Relaxed structures from a DFT study of S substituting for Co at the coincidence interface of B20 CoSi(001) with Ta-terminated WC-type TaN(0001)

They can include metastable forms and reference structures, such as a clean host or a free molecule. Learned potentials proposed many of the starting structures, and made any amorphous part.

A slab (Co79N63SSi80Ta84, net moment 1.3 μB), relaxed in r2SCAN with the first 74 atoms held:
307
Lattice="8.7644 0 0 -4.3822 17.5288 0 0 0 33.45" pbc="T T F"
N 7.292 2.448 13.733
N 1.429 2.474 13.706
N 4.379 2.505 13.719
N -0.018 4.941 13.67
N 2.913 4.954 13.697
N 5.825 4.983 13.695
N -1.473 7.415 13.727
N 1.437 7.44 13.696
N 0.001 9.927 13.716
N 5.828 0.007 13.765
N 4.38 7.473 13.751
N 2.921 9.933 13.775
N 5.842 9.959 13.778
N -1.463 12.439 13.833
N 1.44 12.474 13.785
N 0.008 15.025 13.794
N -1.473 17.503 13.765
N 4.363 17.49 13.776
N 4.381 12.469 13.867
N -2.93 14.991 13.857
N 2.909 14.967 13.851
Ta 2.89 1.722 15.095
Ta 7.297 4.138 15.067
Ta 2.886 6.648 15.109
Ta -1.422 9.074 15.103
Ta 0.023 1.628 15.238
Ta 1.437 4.118 15.25
Ta 4.364 4.226 15.189
Ta 0.008 6.552 15.202
Ta 2.894 11.606 15.223
Ta -1.439 14.159 15.224
Ta -0.01 16.723 15.237
Ta 2.881 16.682 15.194
Ta 5.803 1.726 15.277
Ta 5.821 6.644 15.283
Ta 1.441 9.048 15.258
Ta 4.381 9.159 15.267
Ta 0.008 11.543 15.253
Ta 1.414 14.095 15.29
Ta 5.857 11.592 15.386
Ta 4.412 14.145 15.418
Ta -2.922 16.674 15.365
Co 3.571 2.941 17.19
Co 7.95 3.071 17.195
Co 3.635 7.631 17.232
Co -0.873 7.708 17.216
Si 7.155 0.812 17.318
Si 2.756 5.24 17.264
Si 7.116 5.425 17.272
Si 2.671 0.666 17.35
Si 2.774 9.882 17.358
Si -1.777 9.964 17.398
Co 3.743 12.031 17.443
Co -0.918 12.128 17.419
Co -0.904 16.055 17.429
Co 3.705 16.214 17.409
Si 2.769 14.113 17.507
Si 1.381 12.011 17.594
Si -1.949 14.087 17.613
Si 1.373 16.198 17.593
Si 1.377 7.549 17.685
Si 1.378 2.992 17.815
Si 5.741 3.105 17.772
Co 0.522 5.383 17.993
Co 4.878 5.384 18.036
Si 5.742 7.591 17.963
Co 0.504 9.844 18.002
Co 4.888 0.867 18.053
Co 0.491 0.895 18.177
Co 0.541 14.1 18.211
Si -3.023 16.18 18.212
Co 4.858 9.792 18.264
Si 5.747 11.91 18.281
Co 4.791 14.097 18.467
Ta -0.011 1.605 6.521
Ta 2.911 1.606 6.519
Ta 5.832 1.606 6.52
Ta 1.45 4.12 6.5
Ta 4.372 4.12 6.501
Ta 7.293 4.12 6.5
Ta -0.01 6.638 6.503
Ta 2.912 6.639 6.505
Ta 5.832 6.639 6.506
Ta 1.452 9.15 6.526
Ta -1.471 9.15 6.527
Ta 4.373 9.15 6.531
Ta -0.01 16.633 6.549
Ta 5.833 11.65 6.559
Ta -0.009 11.65 6.553
Ta 2.914 11.65 6.557
Ta -1.471 14.141 6.567
Ta 1.452 14.141 6.565
Ta 4.373 14.141 6.571
Ta -2.932 16.632 6.553
Ta 2.912 16.632 6.551
N 1.449 2.449 7.983
N 4.372 2.449 7.983
N 7.293 2.448 7.983
N -0.011 4.961 7.968
N 2.911 4.962 7.969
N 5.832 4.963 7.97
N -1.471 7.473 7.981
N 1.451 7.473 7.98
N 4.373 7.474 7.984
N -0.009 9.979 8.008
N 2.914 9.98 8.012
N 5.833 9.98 8.014
N -1.471 12.477 8.037
N 1.453 12.477 8.035
N 4.374 12.478 8.041
N -2.932 14.971 8.042
N -0.01 14.971 8.037
N 2.914 14.971 8.04
N -1.472 17.47 8.013
N 1.451 17.47 8.013
N 4.372 17.469 8.015
Ta -0.011 1.618 9.41
Ta 2.91 1.619 9.406
Ta 5.832 1.619 9.409
Ta 1.45 4.126 9.386
Ta 4.371 4.127 9.386
Ta 7.293 4.126 9.384
Ta -0.01 6.635 9.389
Ta 2.912 6.636 9.391
Ta 5.832 6.636 9.394
Ta -1.47 9.142 9.415
Ta 1.452 9.142 9.416
Ta 4.373 9.143 9.423
Ta -0.009 11.644 9.446
Ta -2.932 16.642 9.449
Ta -0.01 16.644 9.441
Ta 2.912 16.643 9.445
Ta 2.914 11.645 9.453
Ta 5.834 11.645 9.458
Ta -1.471 14.144 9.464
Ta 1.452 14.144 9.46
Ta 4.374 14.143 9.473
N 7.291 2.449 10.849
N 1.445 2.458 10.848
N 4.374 2.459 10.848
N -0.008 4.959 10.83
N 2.909 4.96 10.833
N 5.829 4.967 10.833
N -1.474 7.462 10.847
N 1.449 7.468 10.844
N 4.375 7.471 10.854
N -0.005 9.97 10.874
N 2.915 9.971 10.885
N 5.831 9.977 10.888
N -1.473 12.474 10.918
N 1.453 12.477 10.909
N 4.378 12.478 10.93
N -2.933 14.976 10.931
N -0.009 14.978 10.913
N 2.916 14.972 10.923
N -1.475 17.476 10.885
N 1.45 17.483 10.885
N 4.374 17.475 10.892
Ta -0.015 1.62 12.31
Ta 2.909 1.627 12.287
Ta 5.83 1.63 12.315
Ta 1.448 4.129 12.283
Ta 4.371 4.137 12.278
Ta 7.288 4.126 12.259
Ta -0.012 6.624 12.279
Ta 2.912 6.63 12.274
Ta 5.829 6.634 12.3
Ta -1.472 9.128 12.297
Ta 1.456 9.131 12.315
Ta 4.377 9.137 12.333
Ta -0.007 11.636 12.345
Ta 2.91 16.648 12.345
Ta -0.01 16.66 12.341
Ta 2.917 11.637 12.357
Ta 5.835 11.64 12.387
Ta -1.467 14.144 12.375
Ta 1.453 14.145 12.37
Ta 4.375 14.142 12.411
Ta -2.934 16.648 12.371
Co 2.656 4.356 19.345
Co 7.029 4.379 19.319
Si 3.555 2.196 19.436
Si 7.914 2.225 19.431
Si 3.535 6.641 19.413
Si -0.826 6.657 19.396
Co -1.705 8.827 19.432
Co 2.612 8.781 19.384
Co 2.623 17.484 19.43
Si -0.8 11.05 19.536
Co -1.681 17.5 19.517
Si 3.516 11.032 19.582
Co 2.608 13.12 19.565
Si -0.812 15.351 19.625
Si 3.492 15.405 19.649
Co -1.706 13.164 19.663
Si 0.517 4.417 20.169
Si 4.903 4.425 20.189
Si 0.511 8.828 20.214
Si 0.514 0.04 20.337
Si 4.91 0.024 20.291
Co 1.413 2.174 20.32
Co 5.788 2.162 20.293
Co 1.397 6.556 20.29
Co 5.794 6.572 20.279
Si 4.907 8.813 20.307
Co 1.4 10.929 20.436
Si 0.521 13.183 20.383
Co 5.792 10.951 20.453
Si 4.9 13.188 20.5
Co -2.972 15.336 20.514
Co 1.392 15.303 20.491
Co 3.605 3.114 21.574
Co 7.964 3.118 21.557
Si 2.716 5.241 21.611
Si 7.095 5.247 21.603
Co -0.773 7.485 21.575
Co 3.583 7.48 21.583
Si 2.719 0.879 21.702
Si 7.083 0.876 21.686
Si -1.647 9.623 21.698
Si 2.708 9.602 21.711
Co -0.768 11.854 21.726
Co 3.559 11.859 21.732
Co -0.766 16.271 21.74
Co 3.577 16.274 21.733
Si -1.651 14.022 21.821
Si 2.709 14.011 21.817
Si 1.34 3.068 22.437
Si 5.729 3.064 22.442
Co 0.469 5.301 22.48
Co 4.852 5.294 22.491
Si 1.35 7.432 22.457
Si 5.729 7.418 22.454
Co 0.471 0.927 22.551
Co 4.859 0.924 22.573
Co 0.471 9.67 22.577
Co 4.847 9.657 22.582
Si 1.341 11.813 22.591
Si 5.728 11.8 22.59
Si -3.046 16.209 22.597
Si 1.347 16.214 22.589
Co 0.478 14.065 22.677
Co 4.854 14.056 22.688
Co 2.653 4.37 23.769
Co 7.041 4.375 23.768
Co -1.732 8.717 23.804
Co 2.643 8.729 23.842
Co 2.65 0.003 23.872
Co 7.039 0.011 23.866
Si 3.545 2.25 23.873
Si 7.926 2.252 23.864
Si -0.831 6.597 23.865
Si 3.544 6.598 23.862
Co -1.73 13.117 23.915
Co 2.642 13.125 23.939
Si -0.835 10.97 23.956
Si 3.532 10.963 23.971
Si -0.838 15.388 23.995
Si 3.553 15.373 24.01
Si 0.502 0.085 24.71
Co 1.413 2.221 24.695
Co 5.801 2.219 24.701
Si 0.531 4.44 24.663
Si 4.919 4.436 24.665
Co 1.408 6.574 24.691
Co 5.795 6.569 24.689
Si 0.528 8.799 24.723
Si 4.908 8.773 24.713
Co 5.793 10.901 24.744
Si 4.914 0.084 24.75
Co 1.397 10.965 24.804
Si 0.533 13.216 24.835
Si 4.903 13.181 24.834
Co 1.411 15.366 24.817
Co -2.954 15.294 24.869
Co 3.562 3.159 25.966
Co 7.944 3.158 25.961
Co -0.835 7.501 25.981
Co 3.541 7.483 25.982
Co -0.845 11.885 26.081
Co 3.566 11.903 26.081
Co -0.809 16.341 26.079
Co 3.589 16.291 26.062
Si 2.677 5.28 26.239
Si 7.06 5.28 26.242
Si 7.074 0.948 26.283
Si 2.691 0.975 26.283
Si -1.731 9.61 26.325
Si 2.652 9.618 26.3
Si -1.785 13.931 26.283
Si 2.723 14.067 26.348
Co 0.497 1.012 26.838
Co 0.49 5.337 26.811
Co 4.873 5.328 26.81
Co 4.895 1.007 26.863
Si 1.323 3.16 26.853
Si 5.711 3.158 26.861
Si 1.307 7.489 26.874
Si 5.689 7.468 26.878
Co 4.831 9.628 26.857
Co 0.469 9.701 26.869
Si 5.689 11.725 26.938
Si -3.044 16.417 26.889
Si 1.419 16.356 26.929
Si 1.325 11.906 26.965
Co 0.466 14.18 26.958
S -1.541 15.221 28.105

A slab (Co79N63SSi80Ta84, net moment 1.4 μB), relaxed in r2SCAN with the first 74 atoms held:
307
Lattice="8.7644 0 0 -4.3822 17.5288 0 0 0 33.45" pbc="T T F"
N 7.292 2.448 13.733
N 1.429 2.474 13.706
N 4.379 2.505 13.719
N -0.018 4.941 13.67
N 2.913 4.954 13.697
N 5.825 4.983 13.695
N -1.473 7.415 13.727
N 1.437 7.44 13.696
N 0.001 9.927 13.716
N 5.828 0.007 13.765
N 4.38 7.473 13.751
N 2.921 9.933 13.775
N 5.842 9.959 13.778
N -1.463 12.439 13.833
N 1.44 12.474 13.785
N 0.008 15.025 13.794
N -1.473 17.503 13.765
N 4.363 17.49 13.776
N 4.381 12.469 13.867
N -2.93 14.991 13.857
N 2.909 14.967 13.851
Ta 2.89 1.722 15.095
Ta 7.297 4.138 15.067
Ta 2.886 6.648 15.109
Ta -1.422 9.074 15.103
Ta 0.023 1.628 15.238
Ta 1.437 4.118 15.25
Ta 4.364 4.226 15.189
Ta 0.008 6.552 15.202
Ta 2.894 11.606 15.223
Ta -1.439 14.159 15.224
Ta -0.01 16.723 15.237
Ta 2.881 16.682 15.194
Ta 5.803 1.726 15.277
Ta 5.821 6.644 15.283
Ta 1.441 9.048 15.258
Ta 4.381 9.159 15.267
Ta 0.008 11.543 15.253
Ta 1.414 14.095 15.29
Ta 5.857 11.592 15.386
Ta 4.412 14.145 15.418
Ta -2.922 16.674 15.365
Co 3.571 2.941 17.19
Co 7.95 3.071 17.195
Co 3.635 7.631 17.232
Co -0.873 7.708 17.216
Si 7.155 0.812 17.318
Si 2.756 5.24 17.264
Si 7.116 5.425 17.272
Si 2.671 0.666 17.35
Si 2.774 9.882 17.358
Si -1.777 9.964 17.398
Co 3.743 12.031 17.443
Co -0.918 12.128 17.419
Co -0.904 16.055 17.429
Co 3.705 16.214 17.409
Si 2.769 14.113 17.507
Si 1.381 12.011 17.594
Si -1.949 14.087 17.613
Si 1.373 16.198 17.593
Si 1.377 7.549 17.685
Si 1.378 2.992 17.815
Si 5.741 3.105 17.772
Co 0.522 5.383 17.993
Co 4.878 5.384 18.036
Si 5.742 7.591 17.963
Co 0.504 9.844 18.002
Co 4.888 0.867 18.053
Co 0.491 0.895 18.177
Co 0.541 14.1 18.211
Si -3.023 16.18 18.212
Co 4.858 9.792 18.264
Si 5.747 11.91 18.281
Co 4.791 14.097 18.467
Ta -0.011 1.605 6.521
Ta 2.911 1.606 6.519
Ta 5.832 1.606 6.52
Ta 1.45 4.12 6.5
Ta 4.372 4.12 6.501
Ta 7.293 4.12 6.5
Ta -0.01 6.638 6.503
Ta 2.912 6.639 6.505
Ta 5.832 6.639 6.506
Ta -1.471 9.15 6.527
Ta 1.452 9.15 6.526
Ta 4.373 9.15 6.531
Ta -0.01 16.633 6.549
Ta -0.009 11.65 6.553
Ta 2.914 11.65 6.557
Ta 5.833 11.65 6.559
Ta -1.471 14.141 6.567
Ta 1.452 14.141 6.565
Ta 4.373 14.141 6.571
Ta -2.932 16.632 6.553
Ta 2.912 16.632 6.551
N 1.449 2.449 7.983
N 4.372 2.449 7.983
N 7.293 2.448 7.983
N -0.011 4.961 7.968
N 2.911 4.962 7.969
N 5.832 4.963 7.97
N -1.471 7.473 7.981
N 1.451 7.473 7.98
N 4.373 7.474 7.984
N -0.009 9.979 8.008
N 2.914 9.98 8.012
N 5.833 9.98 8.014
N -1.471 12.477 8.037
N 1.453 12.477 8.035
N 4.374 12.478 8.041
N -2.932 14.971 8.042
N -0.01 14.971 8.037
N 2.914 14.971 8.04
N -1.472 17.47 8.013
N 1.451 17.47 8.013
N 4.372 17.469 8.015
Ta -0.011 1.618 9.41
Ta 2.91 1.619 9.406
Ta 5.832 1.619 9.409
Ta 1.45 4.126 9.386
Ta 4.371 4.127 9.386
Ta 7.293 4.126 9.384
Ta -0.01 6.635 9.389
Ta 2.912 6.636 9.391
Ta 5.832 6.636 9.394
Ta -1.47 9.142 9.415
Ta 1.452 9.142 9.416
Ta 4.373 9.143 9.423
Ta -0.009 11.644 9.446
Ta -2.932 16.642 9.449
Ta -0.01 16.644 9.441
Ta 2.912 16.643 9.445
Ta 2.914 11.645 9.453
Ta 5.834 11.645 9.458
Ta -1.471 14.144 9.464
Ta 1.452 14.144 9.46
Ta 4.374 14.143 9.473
N 7.291 2.449 10.849
N 1.445 2.458 10.848
N 4.374 2.459 10.848
N -0.008 4.959 10.83
N 2.909 4.96 10.833
N 5.829 4.967 10.833
N -1.474 7.462 10.847
N 1.449 7.468 10.844
N 4.375 7.471 10.854
N -0.005 9.97 10.874
N 2.915 9.971 10.885
N 5.831 9.977 10.888
N -1.473 12.474 10.918
N 1.454 12.477 10.909
N 4.378 12.478 10.93
N -2.933 14.976 10.931
N -0.009 14.978 10.913
N 2.916 14.972 10.923
N -1.475 17.476 10.885
N 1.45 17.483 10.885
N 4.374 17.475 10.892
Ta -0.015 1.62 12.31
Ta 2.909 1.627 12.287
Ta 5.83 1.631 12.315
Ta 1.448 4.129 12.283
Ta 4.371 4.137 12.278
Ta 7.288 4.126 12.259
Ta -0.012 6.624 12.279
Ta 2.912 6.63 12.274
Ta 5.829 6.634 12.3
Ta -1.472 9.128 12.297
Ta 1.456 9.131 12.315
Ta 4.377 9.137 12.333
Ta -0.007 11.636 12.345
Ta 2.91 16.648 12.345
Ta -0.01 16.66 12.341
Ta 2.917 11.637 12.357
Ta 5.835 11.64 12.387
Ta -1.467 14.144 12.375
Ta 1.453 14.145 12.37
Ta 4.375 14.142 12.411
Ta -2.934 16.648 12.371
Co 7.029 4.381 19.324
Si 3.555 2.202 19.445
Si 7.912 2.229 19.434
Co 2.655 4.354 19.351
Si 3.534 6.635 19.42
Si -0.823 6.654 19.404
Co -1.704 8.822 19.432
Co 2.613 8.775 19.385
Co 2.619 17.49 19.428
Si -0.801 11.047 19.535
Co -1.686 17.508 19.518
Si 3.516 11.026 19.577
Co 2.607 13.114 19.556
Si -0.814 15.355 19.621
Si 3.489 15.409 19.638
Co -1.707 13.164 19.657
Si 0.518 4.42 20.181
Si 4.901 4.426 20.202
Si 0.511 8.817 20.218
Si 0.512 0.049 20.337
Si 4.906 0.033 20.293
Co 1.41 2.179 20.335
Co 5.787 2.173 20.294
Co 1.403 6.549 20.299
Co 5.796 6.567 20.286
Si 4.908 8.807 20.309
Co 1.4 10.924 20.427
Co 5.795 10.945 20.45
Si 0.519 13.181 20.37
Si 4.898 13.181 20.488
Co -2.975 15.34 20.503
Co 1.391 15.31 20.472
Co 3.589 3.12 21.591
Co 7.968 3.12 21.566
Si 2.711 5.238 21.642
Si 7.099 5.249 21.621
Co -0.778 7.476 21.585
Co 3.584 7.475 21.591
Si 2.714 0.889 21.713
Si 7.075 0.884 21.686
Si -1.649 9.616 21.701
Si 2.711 9.597 21.709
Co -0.774 11.861 21.723
Co 3.557 11.851 21.72
Co -0.78 16.276 21.724
Co 3.567 16.287 21.712
Si -1.662 14.023 21.811
Si 2.701 14.01 21.788
Si 1.343 3.075 22.478
Si 5.72 3.069 22.451
Co 0.476 5.292 22.51
Co 4.851 5.295 22.516
Si 1.349 7.428 22.466
Si 5.738 7.42 22.463
Co 0.466 0.93 22.571
Co 4.849 0.937 22.574
Co 0.468 9.66 22.56
Co 4.853 9.657 22.579
Si 1.339 11.804 22.57
Si 5.729 11.802 22.579
Co 4.839 14.051 22.649
Si -3.054 16.22 22.574
Si 1.33 16.22 22.566
Co 0.474 14.061 22.655
Co 7.044 4.37 23.777
Co -1.721 8.724 23.817
Co 2.646 8.734 23.844
Co 2.646 0.005 23.875
Si 7.911 2.237 23.858
Si 3.541 2.256 23.927
Co 2.659 4.382 23.857
Si -0.82 6.593 23.896
Si 3.56 6.632 23.856
Si -0.836 10.976 23.947
Co -1.73 13.127 23.908
Co 2.637 13.127 23.906
Co 2.638 17.524 23.859
Si 3.54 10.964 23.957
Si -0.852 15.384 23.966
Si 3.529 15.376 23.956
Si 0.507 0.038 24.725
Si 4.892 0.069 24.745
Co 5.786 2.213 24.702
Si 0.525 4.442 24.72
Si 4.94 4.425 24.703
Co 1.403 6.556 24.747
Co 5.805 6.594 24.718
Si 0.514 8.811 24.693
Si 4.926 8.808 24.726
Co 1.405 2.202 24.759
Co 5.8 10.943 24.76
Co 1.399 10.971 24.766
Si 0.517 13.195 24.787
Si 4.905 13.178 24.775
Co -2.984 15.341 24.775
Co 1.401 15.343 24.778
Co 7.931 3.135 25.945
Co -0.8 7.492 26.016
Co 3.581 7.516 26.019
Co -0.844 16.287 26.049
Co 3.523 16.265 26.036
Co 3.561 3.174 26.088
Si 2.807 5.393 26.08
Co -0.842 11.89 26.051
Co 3.546 11.889 26.052
Si 7.184 5.28 26.204
Si 2.636 0.878 26.336
Si 7.008 0.875 26.257
Si -1.708 9.651 26.319
Si 2.694 9.694 26.279
Si -1.71 14.042 26.322
Si 2.666 14.038 26.324
Co 4.987 5.347 26.828
Si 1.368 7.66 26.802
Co 0.48 9.739 26.803
Co 0.41 0.83 26.858
Co 4.848 0.97 26.86
Si 5.762 3.115 26.887
Si 5.742 7.533 26.907
Co 4.875 9.708 26.873
Si 1.312 11.905 26.921
Si 5.689 11.875 26.929
Co 0.479 14.108 26.906
Co 4.863 14.084 26.9
Si -3.081 16.236 26.923
Si 1.295 16.287 26.929
Si 1.087 2.879 26.97
S 2.345 4.283 27.958

A slab (Co79N63SSi80Ta84, net moment 0.9 μB), relaxed in r2SCAN with the first 74 atoms held:
307
Lattice="8.7644 0 0 -4.3822 17.5288 0 0 0 33.45" pbc="T T F"
N 7.292 2.448 13.733
N 1.429 2.474 13.706
N 4.379 2.505 13.719
N -0.018 4.941 13.67
N 2.913 4.954 13.697
N 5.825 4.983 13.695
N -1.473 7.415 13.727
N 1.437 7.44 13.696
N 0.001 9.927 13.716
N 5.828 0.007 13.765
N 4.38 7.473 13.751
N 2.921 9.933 13.775
N 5.842 9.959 13.778
N -1.463 12.439 13.833
N 1.44 12.474 13.785
N 0.008 15.025 13.794
N -1.473 17.503 13.765
N 4.363 17.49 13.776
N 4.381 12.469 13.867
N -2.93 14.991 13.857
N 2.909 14.967 13.851
Ta 2.89 1.722 15.095
Ta 7.297 4.138 15.067
Ta 2.886 6.648 15.109
Ta -1.422 9.074 15.103
Ta 0.023 1.628 15.238
Ta 1.437 4.118 15.25
Ta 4.364 4.226 15.189
Ta 0.008 6.552 15.202
Ta 2.894 11.606 15.223
Ta -1.439 14.159 15.224
Ta -0.01 16.723 15.237
Ta 2.881 16.682 15.194
Ta 5.803 1.726 15.277
Ta 5.821 6.644 15.283
Ta 1.441 9.048 15.258
Ta 4.381 9.159 15.267
Ta 0.008 11.543 15.253
Ta 1.414 14.095 15.29
Ta 5.857 11.592 15.386
Ta 4.412 14.145 15.418
Ta -2.922 16.674 15.365
Co 3.571 2.941 17.19
Co 7.95 3.071 17.195
Co 3.635 7.631 17.232
Co -0.873 7.708 17.216
Si 7.155 0.812 17.318
Si 2.756 5.24 17.264
Si 7.116 5.425 17.272
Si 2.671 0.666 17.35
Si 2.774 9.882 17.358
Si -1.777 9.964 17.398
Co 3.743 12.031 17.443
Co -0.918 12.128 17.419
Co -0.904 16.055 17.429
Co 3.705 16.214 17.409
Si 2.769 14.113 17.507
Si 1.381 12.011 17.594
Si -1.949 14.087 17.613
Si 1.373 16.198 17.593
Si 1.377 7.549 17.685
Si 1.378 2.992 17.815
Si 5.741 3.105 17.772
Co 0.522 5.383 17.993
Co 4.878 5.384 18.036
Si 5.742 7.591 17.963
Co 0.504 9.844 18.002
Co 4.888 0.867 18.053
Co 0.491 0.895 18.177
Co 0.541 14.1 18.211
Si -3.023 16.18 18.212
Co 4.858 9.792 18.264
Si 5.747 11.91 18.281
Co 4.791 14.097 18.467
Ta -0.011 1.605 6.521
Ta 2.911 1.606 6.519
Ta 5.832 1.606 6.52
Ta 1.45 4.12 6.5
Ta 4.372 4.12 6.501
Ta 7.293 4.12 6.5
Ta -0.01 6.638 6.503
Ta 2.912 6.638 6.505
Ta 5.832 6.639 6.506
Ta 1.452 9.15 6.526
Ta -1.471 9.15 6.527
Ta 4.373 9.15 6.531
Ta -0.01 16.633 6.549
Ta 5.833 11.65 6.559
Ta -0.009 11.65 6.553
Ta 2.914 11.65 6.557
Ta -1.471 14.141 6.567
Ta 1.452 14.141 6.565
Ta 4.373 14.141 6.571
Ta -2.932 16.632 6.553
Ta 2.912 16.632 6.551
N 1.449 2.449 7.983
N 4.372 2.449 7.983
N 7.293 2.448 7.983
N -0.011 4.961 7.968
N 2.911 4.962 7.969
N 5.832 4.962 7.97
N -1.471 7.473 7.981
N 1.451 7.473 7.98
N 4.373 7.474 7.984
N -0.009 9.979 8.008
N 2.914 9.98 8.012
N 5.833 9.98 8.014
N -1.471 12.477 8.037
N 1.453 12.477 8.035
N 4.374 12.478 8.041
N -2.932 14.971 8.042
N -0.01 14.971 8.037
N 2.914 14.971 8.04
N -1.472 17.47 8.013
N 1.451 17.47 8.013
N 4.372 17.469 8.015
Ta -0.011 1.618 9.41
Ta 2.91 1.619 9.406
Ta 5.832 1.619 9.409
Ta 1.45 4.126 9.386
Ta 4.371 4.127 9.386
Ta 7.293 4.126 9.384
Ta -0.01 6.635 9.389
Ta 2.912 6.636 9.391
Ta 5.832 6.636 9.394
Ta -1.47 9.142 9.415
Ta 1.452 9.142 9.416
Ta 4.373 9.143 9.423
Ta -0.009 11.644 9.446
Ta -2.932 16.642 9.449
Ta -0.01 16.644 9.441
Ta 2.912 16.643 9.445
Ta 2.914 11.645 9.453
Ta 5.834 11.645 9.458
Ta -1.471 14.144 9.464
Ta 1.452 14.144 9.46
Ta 4.374 14.143 9.473
N 7.291 2.449 10.849
N 1.445 2.458 10.848
N 4.374 2.459 10.848
N -0.008 4.959 10.83
N 2.909 4.96 10.833
N 5.829 4.967 10.833
N -1.474 7.462 10.847
N 1.449 7.468 10.844
N 4.375 7.471 10.854
N -0.005 9.97 10.874
N 2.915 9.971 10.885
N 5.831 9.977 10.888
N -1.473 12.474 10.918
N 1.453 12.477 10.909
N 4.378 12.478 10.93
N -2.933 14.976 10.931
N -0.009 14.978 10.913
N 2.916 14.972 10.923
N -1.475 17.475 10.885
N 1.45 17.483 10.885
N 4.374 17.475 10.892
Ta -0.015 1.62 12.31
Ta 2.909 1.627 12.287
Ta 5.83 1.63 12.315
Ta 1.448 4.129 12.283
Ta 4.371 4.137 12.278
Ta 7.288 4.126 12.259
Ta -0.012 6.624 12.279
Ta 2.912 6.63 12.274
Ta 5.829 6.634 12.3
Ta -1.472 9.127 12.297
Ta 1.456 9.131 12.315
Ta 4.377 9.137 12.333
Ta -0.007 11.636 12.345
Ta 2.91 16.648 12.345
Ta -0.01 16.66 12.341
Ta 2.917 11.637 12.357
Ta 5.835 11.64 12.387
Ta -1.467 14.144 12.375
Ta 1.453 14.145 12.37
Ta 4.375 14.142 12.411
Ta -2.934 16.648 12.371
Co 2.654 4.362 19.347
Co 7.027 4.38 19.32
Si 3.551 2.199 19.435
Si 7.912 2.227 19.43
Si 3.537 6.643 19.416
Si -0.827 6.659 19.397
Co -1.702 8.829 19.435
Co 2.614 8.779 19.386
Co 2.619 17.486 19.426
Si -0.798 11.051 19.543
Co -1.685 17.503 19.514
Si 3.517 11.027 19.584
Co 2.608 13.115 19.562
Si -0.815 15.349 19.623
Si 3.487 15.403 19.643
Co -1.707 13.163 19.662
Si 0.515 4.418 20.17
Si 4.903 4.431 20.191
Si 0.514 8.831 20.217
Si 0.511 0.043 20.334
Si 4.906 0.025 20.285
Co 1.409 2.178 20.318
Co 5.783 2.166 20.29
Co 1.395 6.555 20.297
Co 5.797 6.575 20.283
Si 4.912 8.816 20.312
Co 1.402 10.927 20.442
Si 0.518 13.174 20.38
Co 5.797 10.949 20.462
Si 4.899 13.181 20.497
Co -2.977 15.333 20.507
Co 1.388 15.3 20.482
Co 3.605 3.119 21.572
Co 7.961 3.12 21.556
Si 2.718 5.245 21.617
Si 7.093 5.248 21.607
Co -0.764 7.488 21.579
Co 3.589 7.482 21.585
Si 2.711 0.883 21.694
Si 7.078 0.88 21.682
Si -1.635 9.629 21.708
Si 2.716 9.601 21.719
Co 3.563 11.851 21.734
Co -0.774 16.273 21.725
Co 3.565 16.28 21.716
Co -0.767 11.861 21.751
Si -1.665 14.018 21.822
Si 2.701 14.006 21.807
Si 1.337 3.064 22.439
Si 5.725 3.066 22.444
Co 0.468 5.301 22.48
Co 4.854 5.299 22.5
Si 1.356 7.435 22.471
Si 5.73 7.423 22.461
Co 0.461 0.926 22.557
Co 4.851 0.931 22.557
Co 0.477 9.655 22.594
Co 4.861 9.667 22.6
Si 1.346 11.798 22.599
Si 5.737 11.798 22.605
Si -3.061 16.216 22.578
Si 1.335 16.221 22.572
Co 4.841 14.047 22.672
Co 0.467 14.058 22.663
Co 2.653 4.367 23.769
Co 7.035 4.371 23.768
Co -1.719 8.712 23.8
Co 2.649 0.006 23.852
Co 7.032 0.011 23.863
Si 7.918 2.246 23.869
Si 3.542 2.251 23.874
Si -0.828 6.592 23.867
Si 3.561 6.605 23.88
Co 2.677 8.727 23.851
Co -1.735 13.121 23.931
Co 2.643 13.125 23.936
Si -0.82 10.954 24.004
Si 3.553 10.977 23.973
Si -0.853 15.389 23.975
Si 3.533 15.387 23.973
Si 0.515 0.069 24.737
Si 4.9 0.08 24.735
Co 1.407 2.211 24.697
Co 5.787 2.219 24.701
Si 0.525 4.42 24.657
Si 4.914 4.438 24.675
Co 1.422 6.548 24.679
Co 5.799 6.582 24.696
Si 4.942 8.791 24.748
Si 0.555 8.818 24.772
Co 1.408 10.93 24.831
Co 5.825 10.931 24.81
Si 0.52 13.2 24.783
Si 4.888 13.176 24.806
Co -2.989 15.359 24.79
Co 1.403 15.371 24.776
Co 7.923 3.143 25.964
Co 3.545 3.152 25.971
Co -0.783 7.521 25.973
Co 3.543 7.505 26.037
Co -0.846 16.324 26.046
Co -0.865 11.949 26.077
Co 3.511 11.857 26.114
Co 3.538 16.312 26.052
Si 7.042 5.275 26.236
Si 2.748 9.622 26.163
Si 2.667 0.94 26.281
Si 7.05 0.934 26.273
Si 2.659 5.261 26.273
Si 2.666 14.086 26.331
Si -1.735 14.105 26.352
Si -1.57 9.617 26.511
Co 0.454 5.289 26.797
Co 4.864 5.336 26.814
Co 0.481 0.981 26.854
Co 4.865 0.999 26.85
Si 1.303 3.13 26.86
Si 5.69 3.152 26.861
Si 1.31 7.379 26.862
Si 5.743 7.472 26.896
Co 4.948 9.684 26.896
Si 1.307 11.974 26.906
Co 4.847 14.117 26.925
Co 0.476 14.156 26.873
Si -3.085 16.306 26.934
Si 1.301 16.328 26.923
Si 5.652 11.905 26.952
S -0.318 10.864 28.031
